Relaxed structures: amorphous Fe46Ni41B13

A learned potential made each cell by melting and quenching, and DFT then relaxed it at 0 K.

A cell of the glass, with its volume free (B12Fe45Ni40), relaxed in r2SCAN:
97
Lattice="10.1255 0 0 0 10.1255 0 0 0 10.1255" pbc="T T T"
Ni 8.002 7.808 0.008
Fe 5.411 0.904 0.12
Fe 1.377 9.96 0.053
Fe 0.384 7.8 0.361
Ni 3.255 1.616 0.582
Fe 9.395 5.63 0.578
Fe 7.493 1.878 0.799
Ni 2.072 5.565 0.891
Fe 4.528 5.013 0.992
Ni 7.136 4.51 1.133
Ni 9.169 9.976 1.142
Ni 0.81 1.804 1.284
Ni 9.183 3.346 1.387
Fe 6.853 9.345 1.5
Fe 3.949 9.581 1.45
Fe 6.417 6.78 1.621
B 2.029 8.591 1.596
Fe 5.281 2.823 1.715
Fe 3.841 7.239 1.761
Fe 2.641 3.38 1.985
Ni 8.682 7.611 2.154
Fe 1.033 6.878 2.499
Fe 2.257 0.651 2.634
B 7.748 0.816 2.566
Ni 0.664 4.556 2.613
Fe 5.758 0.785 2.893
B 3.937 1.908 3.022
Fe 8.435 5.3 2.988
Ni 0.422 9.147 2.98
Ni 7.547 2.919 3.055
Ni 5.775 4.848 3.115
Fe 9.581 1.171 3.215
B 4.154 3.713 3.316
Ni 5.399 8.554 3.293
Fe 3.069 5.544 3.401
B 4.978 6.596 3.403
Fe 2.746 8.546 3.603
Ni 1.062 2.579 3.733
Fe 7.971 9.161 3.859
B 0.246 5.56 4.28
Fe 6.915 6.83 4.333
Ni 9.506 7.32 4.261
Ni 5.524 2.726 4.438
Ni 4.067 0.221 4.45
Ni 7.515 1.2 4.628
Ni 3.156 2.613 4.765
Ni 9.412 3.845 4.848
Ni 1.583 0.465 4.873
Ni 1.67 6.981 4.927
Fe 7.038 4.468 5.067
Fe 4.253 7.465 5.15
Ni 1.717 4.522 5.175
B 8.677 5.769 5.183
Fe 4.4 4.838 5.342
Ni 9.744 1.51 5.653
Ni 6.226 8.857 5.685
Fe 0.023 9.011 5.703
B 1.378 2.468 5.775
Fe 5.7 1.246 6.205
B 4.372 2.851 6.314
Ni 8.327 7.519 6.298
Fe 2.504 8.837 6.263
B 4.447 9.504 6.306
Ni 7.884 2.727 6.452
Fe 0.244 5.914 6.512
Fe 5.883 6.339 6.649
Fe 3.151 1.08 6.657
Fe 8.003 10.11 6.7
Ni 2.832 6.188 6.798
Ni 8.105 5.111 7.101
Fe 2.638 3.701 7.218
Fe 5.872 3.89 7.229
Fe 0.875 0.41 7.431
Fe 0.129 3.336 7.417
B 9.07 1.488 7.59
Ni 4.373 7.915 7.71
Ni 1.314 7.967 8.033
Fe 6.991 8.039 8.023
Fe 5.573 10.005 7.995
Fe 6.989 1.879 8.391
Fe 4.367 2.119 8.376
Ni 9.315 6.632 8.524
Fe 9.443 9.071 8.515
Ni 4.353 5.523 8.562
Fe 1.401 5.625 8.743
Ni 1.897 1.894 8.83
Ni 3.313 9.914 8.847
Fe 8.338 3.805 9.151
Fe 6.732 5.879 9.228
Ni 7.537 10.03 9.41
Ni 9.542 1.529 9.454
Ni 5.748 3.563 9.587
Ni 3.176 3.801 9.625
Fe 2.876 7.645 9.771
Ni 5.446 8.5 9.912
Fe 0.823 3.664 9.952
B 4.845 6.704 10.067

A cell of the glass, with its volume free (B14Fe47Ni42), relaxed in r2SCAN:
103
Lattice="10.3053 0 0 0 10.3053 0 0 0 10.3053" pbc="T T T"
Ni 9.842 0.744 0.146
Ni 0.145 4.84 0.113
Fe 2.904 9.107 0.288
Ni 2.705 4.91 0.433
Fe 5.644 8.98 0.623
Fe 6.365 3.179 0.777
Ni 0.307 8.715 0.751
Ni 4.373 0.709 0.86
Ni 8.173 9.483 0.932
Ni 1.685 0.705 1.099
Fe 3.52 7.014 1.337
B 5.539 6.957 1.29
Fe 9.008 6.435 1.486
Fe 0.186 2.576 1.747
Fe 3.363 2.602 1.723
Ni 1.112 6.537 1.715
Ni 6.79 5.485 1.83
Fe 8.124 1.586 1.972
Fe 8.52 3.989 2.016
Fe 4.485 4.744 2.156
B 0.095 4.804 2.153
Ni 6.326 0.172 2.302
B 2.998 0.227 2.439
Ni 7.112 7.967 2.39
Ni 10.074 0.205 2.607
Ni 1.843 8.775 2.61
Ni 1.872 4.235 2.738
Fe 4.281 8.898 2.676
Ni 5.929 2.683 2.914
Fe 9.698 8.124 3.132
B 8.084 9.661 3.101
Ni 1.889 1.749 3.355
Fe 5.288 6.812 3.44
Fe 2.885 6.306 3.536
Fe 4.527 1.055 3.652
Ni 8.068 6.177 3.744
B 9.29 1.571 3.896
Ni 0.152 5.78 3.921
Ni 10.235 3.334 4.016
Ni 6.16 4.721 4.024
Ni 3.775 3.92 4.204
B 0.833 9.631 4.15
Ni 7.856 3.12 4.265
B 7.848 8.283 4.389
Ni 5.928 8.989 4.386
Fe 7.118 0.882 4.469
Ni 2.752 10.033 4.526
B 1.823 3.393 4.659
Fe 1.365 7.606 4.773
Fe 9.274 9.915 4.893
Ni 5.513 2.737 5.344
Fe 3.705 8.021 5.366
Fe 0.938 1.364 5.476
Fe 3.274 2.125 5.584
Fe 4.683 5.676 5.586
Ni 6.713 6.972 5.619
Ni 9.249 7.349 5.596
Ni 8.9 4.868 5.668
Fe 2.251 5.227 5.74
Fe 5.068 0.227 5.943
Fe 9.037 1.905 5.987
B 0.276 5.876 6.028
Ni 1.044 9.346 6.25
Ni 7.376 9.431 6.34
Fe 0.556 3.669 6.428
Fe 6.743 4.472 6.385
B 9.9 0.258 6.883
Fe 6.927 1.838 6.884
Fe 2.867 0.232 6.983
Ni 1.114 7.188 7.245
Fe 5.379 8.283 7.156
Ni 4.247 4.101 7.329
Ni 3.483 6.503 7.449
Fe 9.354 8.677 7.55
Fe 2.367 2.665 7.675
Fe 8.603 3.508 7.746
Ni 7.967 6.674 7.688
B 6.321 0.104 7.782
Fe 4.726 1.73 7.843
Ni 9.961 5.46 7.98
Fe 5.821 5.976 8.03
Ni 0.297 1.7 8.195
Ni 2.868 8.602 8.151
Fe 8.431 0.645 8.319
Ni 1.955 4.852 8.341
Fe 6.38 3.453 8.708
B 0.247 3.678 8.661
Fe 0.85 9.631 8.819
Fe 7.171 8.835 8.86
Ni 4.748 9.886 8.892
B 3.794 5.296 9.014
Ni 2.757 0.901 9.259
Fe 9.509 7.26 9.534
Fe 4.531 7.437 9.491
B 9.159 9.337 9.547
Fe 4.087 3.13 9.742
Fe 1.757 6.964 9.671
Fe 7.975 5 9.782
Fe 6.594 0.983 9.918
Fe 8.796 2.742 10.033
Fe 1.53 2.806 10.1
Ni 5.3 5.265 10.296
Ni 7.072 7.068 10.288

A cell of the glass, with its volume free (B12Fe45Ni40), relaxed in r2SCAN:
97
Lattice="10.1233 0 0 0 10.1233 0 0 0 10.1233" pbc="T T T"
B 6.497 5.755 0.12
Ni 4.043 0.343 0.261
Fe 0.835 7.418 0.378
Ni 3.335 7.975 0.429
Ni 9.421 9.106 0.491
Ni 8.072 6.915 0.62
Fe 5.617 2.68 0.69
Fe 10.001 5.186 0.69
Ni 5.761 7.668 0.7
Fe 0.133 1.052 0.949
Ni 6.255 0.173 1.035
B 7.538 8.829 0.969
Ni 4.861 5.108 1.093
Ni 3.454 3.244 1.198
Ni 7.418 4.294 1.168
Ni 2.376 5.658 1.212
Fe 1.252 3.171 1.454
Ni 2.373 0.976 1.76
Ni 8.415 0.313 2.185
Ni 9.17 3.008 2.22
B 0.599 6.529 2.186
Fe 1.729 8.82 2.271
Fe 4.389 9.212 2.317
Ni 4.592 1.457 2.51
Fe 6.431 6.145 2.525
Ni 6.953 2.124 2.591
Ni 8.796 5.787 2.615
Fe 4.067 6.945 2.654
Ni 6.864 8.502 2.756
Ni 9.512 8.092 2.899
Ni 0.761 4.698 3.067
Fe 5.206 3.688 3.17
Fe 3.183 4.896 3.328
Fe 0.51 1.202 3.433
Ni 2.664 2.676 3.451
B 8.587 1.687 3.781
Fe 7.6 4.2 3.846
Ni 1.541 6.953 3.843
B 3.089 8.325 3.936
Fe 6.13 0.263 3.958
Fe 3.013 0.31 4.059
Ni 7.575 7.057 4.525
Ni 8.403 9.756 4.452
Ni 5.098 8.293 4.603
Fe 5.556 5.675 4.692
Fe 0.885 9.297 4.705
Fe 9.746 3.386 4.762
Ni 9.602 5.908 4.843
Ni 4.628 1.9 4.993
B 9.336 7.96 4.994
Ni 7.231 2.115 5.206
B 5.925 3.691 5.262
Ni 1.619 4.903 5.265
Fe 3.432 6.537 5.29
Fe 1.784 2.135 5.508
Fe 3.77 3.968 5.558
Fe 9.499 1.279 5.865
Fe 3.039 8.809 5.951
B 3.266 0.705 6.108
Ni 7.567 4.739 6.218
B 6.636 6.583 6.253
Fe 1.045 7.256 6.256
Ni 5.221 0.086 6.44
Fe 7.008 8.63 6.366
Ni 9.306 9.237 6.58
B 1.959 3.836 6.893
Ni 9.968 4.596 6.86
Ni 5.756 2.777 7.035
Fe 8.771 6.834 6.959
Fe 5.292 5.106 7.087
Fe 4.83 7.597 7.081
Fe 1.392 0.169 7.156
Fe 7.417 0.708 7.336
Fe 3.354 2.274 7.44
Fe 2.895 5.553 7.451
Fe 0.627 2.538 7.66
Ni 8.307 2.815 7.693
Fe 3.547 10.008 8.15
Ni 2.496 7.895 8.178
Ni 0.657 6.133 8.445
Fe 6.792 6.689 8.372
Fe 0.22 8.475 8.396
Fe 9.578 0.702 8.664
Fe 7.926 8.865 8.797
Ni 5.591 9.051 8.829
Fe 5.632 1.357 8.872
Fe 8.61 4.941 8.875
Ni 6.521 4.025 9.014
Ni 4.214 3.662 9.051
B 9.098 7.011 9.1
Fe 1.901 4.214 9.244
Fe 4.475 6.291 9.206
Fe 2.073 1.807 9.504
B 2.383 6.365 9.463
Ni 9.77 3.032 9.744
Fe 1.708 9.662 9.857
Fe 7.818 1.746 10.112

A cell of the glass, with its volume free (B14Fe47Ni42), relaxed in r2SCAN:
103
Lattice="10.3091 0 0 0 10.3091 0 0 0 10.3091" pbc="T T T"
Fe 3.988 5.858 0.015
Ni 0.971 8.949 0.145
Fe 5.543 9.764 0.094
Ni 6.575 2.039 0.186
B 8.559 1.741 0.505
Ni 10.19 2.816 0.472
Fe 2.155 2.143 0.689
Ni 7.776 10.288 0.83
Ni 5.68 7.182 0.904
Ni 10.118 0.453 1.093
B 5.7 3.505 1.138
Fe 8.041 6.332 1.21
Ni 9.224 8.436 1.295
Fe 4.388 1.434 1.384
Ni 0.288 6.31 1.351
Ni 2.314 7.666 1.446
Fe 7.932 3.81 1.542
B 2.38 5.67 1.549
Fe 3.766 3.958 1.728
Fe 4.283 8.936 1.828
Fe 2.268 0.081 2.159
Fe 1.218 3.997 2.2
Ni 6.002 5.144 2.216
Ni 7.003 8.252 2.464
Fe 6.225 0.151 2.573
Ni 8.468 1.793 2.559
Ni 4.06 6.515 2.708
Ni 0.66 1.715 2.815
Ni 0.596 8.831 2.875
Fe 5.793 2.591 3.012
B 7.895 5.351 3.028
Fe 8.771 9.89 3.13
B 2.82 4.994 3.224
Ni 9.813 4.854 3.476
Fe 1.425 6.58 3.453
Fe 8.992 7.222 3.471
Fe 2.947 2.511 3.554
Ni 4.189 0.345 3.733
Ni 2.81 8.515 3.706
B 0.494 3.163 4.145
Ni 7.672 3.612 4.119
Fe 5.12 8.385 4.145
Fe 4.59 4.472 4.193
Fe 6.402 6.339 4.296
Ni 1.635 0.192 4.606
Fe 7.187 1.081 4.559
Ni 1.827 4.452 4.818
B 8.366 5.431 4.767
Fe 9.709 1.519 4.87
Fe 7.363 8.815 4.916
Ni 9.768 9.044 5.055
Fe 3.348 6.46 5.175
Fe 5.606 2.657 5.51
Fe 0.19 6.375 5.469
Ni 3.546 1.399 5.663
Ni 1.514 8.274 5.78
Fe 9.764 4.057 5.862
B 5.13 5.467 5.926
Ni 3.577 9.126 5.916
Ni 8.241 6.95 6.017
Fe 5.675 10.121 5.959
Fe 1.453 2.375 6.115
Ni 6.982 4.827 6.23
Fe 7.98 2.588 6.341
Ni 5.547 7.388 6.368
Fe 3.751 3.832 6.501
Fe 8.429 0.173 6.666
B 6.588 1.313 6.818
Fe 0.562 0.138 6.857
B 9.823 2.007 6.922
B 4.81 1.528 7.202
Fe 1.737 4.916 7.192
B 1.325 6.994 7.269
Fe 9.802 8.21 7.367
Ni 7.242 8.609 7.514
Ni 3.362 6.872 7.619
Ni 2.868 0.522 7.664
Ni 9.991 5.798 7.792
Ni 5.209 5.203 7.924
Fe 6.243 2.938 8.126
Ni 8.385 4.098 8.099
Fe 4.657 9.279 8.067
Fe 7.656 6.328 8.24
Fe 1.839 8.838 8.282
Fe 2.671 2.717 8.412
Fe 0.357 3.315 8.361
Ni 6.812 0.361 8.595
B 3.275 4.907 8.552
Ni 8.856 1.722 8.687
Ni 5.589 7.297 8.888
Ni 0.933 0.926 9.184
Ni 4.633 1.314 9.154
Fe 9.286 9.717 9.156
Fe 1.593 6.622 9.42
Ni 9.556 7.307 9.604
Fe 4.455 3.565 9.764
B 8.193 3.224 9.856
Ni 3.604 8.124 9.855
Fe 7.405 8.284 9.937
Fe 6.637 4.816 9.988
Fe 1.875 4.394 10.139
Fe 9.495 4.968 10.076
Ni 2.958 0.02 10.156
